Relaxed structures: Fm-3m Cu(100) on Pnnm CuSe2(010)

6 cells of Cu(100) on 2 of CuSe2(010), with [011] along [100]; the film is strained by −0.8% and −1.3% in the plane and +1.4% along its normal. The learned potential PET-MAD placed the film on the substrate, for up to three pairs of terminations. DFT then relaxed up to 6 Å on each side of the interface, with the rest of the substrate held and the rest of the film rigid, and the same atoms of each slab alone.

The strained slab of Fm-3m Cu(100) alone (Cu42), relaxed in r2SCAN+rVV10:
42
Lattice="0 5.006 0 -7.4743 0 0 0 0 24" pbc="T T F"
Cu -5.603 2.301 6.677
Cu -3.112 2.301 6.677
Cu -0.621 2.301 6.677
Cu -5.603 4.804 6.677
Cu -3.112 4.804 6.677
Cu -0.621 4.804 6.677
Cu -6.85 1.05 8.421
Cu -4.358 1.05 8.421
Cu -1.867 1.05 8.421
Cu -6.85 3.553 8.421
Cu -4.358 3.553 8.421
Cu -1.867 3.553 8.421
Cu -5.604 2.302 10.218
Cu -3.113 2.302 10.218
Cu -0.621 2.302 10.218
Cu -5.604 4.805 10.218
Cu -3.113 4.805 10.218
Cu -0.621 4.805 10.218
Cu -6.849 1.05 11.998
Cu -4.358 1.05 11.998
Cu -1.866 1.05 11.998
Cu -6.849 3.553 11.998
Cu -4.358 3.553 11.998
Cu -1.866 3.553 11.998
Cu -5.603 2.302 13.779
Cu -3.111 2.302 13.779
Cu -0.62 2.302 13.779
Cu -5.603 4.805 13.779
Cu -3.111 4.805 13.779
Cu -0.62 4.805 13.779
Cu -6.85 1.048 15.579
Cu -4.358 1.048 15.579
Cu -1.867 1.048 15.579
Cu -6.85 3.551 15.579
Cu -4.358 3.551 15.579
Cu -1.867 3.551 15.579
Cu -5.603 2.3 17.323
Cu -3.112 2.3 17.323
Cu -0.62 2.3 17.323
Cu -5.603 4.803 17.323
Cu -3.112 4.803 17.323
Cu -0.62 4.803 17.323
